Relaxed point defects in MgCa3Al8 (P-4m2)

Each is one defect in a periodic cell, named by the atoms that it adds and removes. Nearby atoms may have rearranged, and its site needn't be the most stable one. Unless it was free, the lattice is the bulk crystal's, which may come from another functional.

One Ca vacancy (Al32Ca11Mg4), relaxed in r2SCAN:
47
Lattice="-5.5873 -5.5873 7.8935 -5.5873 5.5873 7.8934 -22.349 0 15.7869" pbc="T T T"
Al -5.587 -1.396 4.958
Ca -8.353 0.004 5.965
Al -6.981 -2.794 6.945
Al -8.387 -1.397 8.853
Al -8.363 1.402 8.855
Al -12.585 -0.004 10.821
Al -9.764 -0.004 10.821
Ca -13.955 2.794 11.834
Ca -8.394 2.794 11.834
Al -11.175 -4.183 12.805
Al -11.175 -1.404 12.805
Al -16.762 -1.344 12.914
Al -16.762 1.412 12.856
Al -11.175 1.396 12.852
Ca -19.583 -0.004 13.859
Ca -13.94 -0.004 13.859
Al -15.343 -2.794 14.796
Al -12.574 -2.794 14.783
Al -18.17 2.794 14.818
Al -15.354 2.794 14.818
Mg -16.762 0.031 15.763
Mg -22.349 0.246 15.97
Al -19.573 -1.402 16.749
Al -13.951 -1.402 16.749
Al -19.549 1.397 16.747
Al -13.974 1.397 16.747
Ca -16.762 -2.794 17.688
Ca -16.762 2.794 17.717
Al -23.73 -0.02 18.735
Al -20.968 -0.02 18.735
Al -18.172 0.004 18.715
Al -15.352 0.004 18.715
Ca -25.011 2.794 19.653
Ca -19.687 2.794 19.653
Al -22.349 -1.412 20.749
Al -22.349 1.344 20.807
Ca -25.171 0.004 21.752
Al -26.542 -2.794 22.732
Al -26.537 2.794 22.676
Al -23.768 2.794 22.689
Mg -22.349 -0.031 23.657
Mg -27.936 -0.246 23.863
Al -25.137 -1.397 24.64
Al -25.16 1.402 24.642
Ca -27.936 2.794 25.572
Al -29.318 0.02 26.628
Al -26.555 0.02 26.628

One Mg vacancy (Al32Ca12Mg3), relaxed in r2SCAN:
47
Lattice="-5.5873 -5.5873 7.8935 -5.5873 5.5873 7.8934 -22.349 0 15.7869" pbc="T T T"
Al -5.587 -1.378 4.935
Al -5.587 1.378 4.935
Ca -8.395 0 5.974
Al -6.99 -2.759 6.9
Al -6.99 2.759 6.9
Mg -11.175 0 7.893
Al -8.367 -1.407 8.87
Al -8.367 1.407 8.87
Al -12.581 0 10.839
Al -9.768 0 10.839
Ca -13.978 -2.784 11.84
Ca -13.978 2.784 11.84
Al -11.175 -1.426 12.819
Al -11.175 1.426 12.819
Al -16.762 -1.388 12.855
Al -16.762 1.388 12.855
Ca -19.653 0 13.923
Ca -13.87 0 13.923
Al -18.169 -2.78 14.81
Al -15.354 -2.78 14.81
Al -18.169 2.78 14.81
Al -15.354 2.78 14.81
Mg -16.762 0 15.784
Al -19.521 -1.403 16.78
Al -14.003 -1.403 16.78
Al -19.521 1.403 16.78
Al -14.003 1.403 16.78
Ca -16.762 -2.808 17.706
Ca -16.762 2.808 17.706
Al -18.14 0 18.746
Al -15.383 0 18.746
Al -23.775 0 18.755
Al -20.923 0 18.755
Ca -25.133 -2.803 19.734
Ca -25.133 2.803 19.734
Al -22.349 -1.406 20.735
Al -22.349 1.406 20.735
Ca -25.129 0 21.761
Al -26.533 -2.759 22.687
Al -26.533 2.759 22.687
Mg -27.936 0 23.683
Al -25.157 -1.407 24.657
Al -25.157 1.407 24.657
Ca -27.936 -2.892 25.544
Ca -27.936 2.892 25.544
Al -29.324 0 26.612
Al -26.549 0 26.612

One Al vacancy (Al31Ca12Mg4), relaxed in r2SCAN:
47
Lattice="-5.5873 -5.5873 7.8935 -5.5873 5.5873 7.8934 -22.349 0 15.7869" pbc="T T T"
Al -5.592 -1.392 4.957
Al -5.592 1.392 4.957
Ca -8.38 0 5.978
Al -6.993 -2.792 6.919
Al -6.993 2.792 6.919
Mg -5.613 0 7.922
Al -8.376 -1.402 8.871
Al -8.376 1.402 8.871
Al -12.573 0 10.838
Al -9.775 0 10.826
Ca -13.956 -2.783 11.844
Ca -13.956 2.783 11.844
Al -16.754 -1.396 12.847
Al -11.178 -1.396 12.841
Al -16.754 1.396 12.847
Al -11.178 1.396 12.841
Ca -19.562 0 13.857
Ca -13.984 0 13.857
Al -15.351 -2.791 14.813
Al -15.351 2.791 14.813
Mg -11.226 0 15.722
Mg -16.746 0 15.769
Al -19.499 -1.384 16.731
Al -19.499 1.384 16.731
Al -13.953 -1.403 16.753
Al -13.953 1.403 16.753
Ca -16.764 -2.796 17.715
Ca -16.764 2.796 17.715
Al -18.113 0 18.661
Al -15.345 0 18.728
Al -23.733 0 18.758
Ca -25.135 -2.792 19.732
Ca -25.135 2.792 19.732
Al -22.383 -1.38 20.786
Al -22.383 1.38 20.786
Ca -25.196 0 21.784
Al -26.547 -2.797 22.713
Al -23.754 -2.782 22.703
Al -26.547 2.797 22.713
Al -23.754 2.782 22.703
Mg -22.37 0 23.693
Al -25.154 -1.406 24.664
Al -25.154 1.406 24.664
Ca -27.931 -2.807 25.611
Ca -27.931 2.807 25.611
Al -29.328 0 26.615
Al -26.54 0 26.621
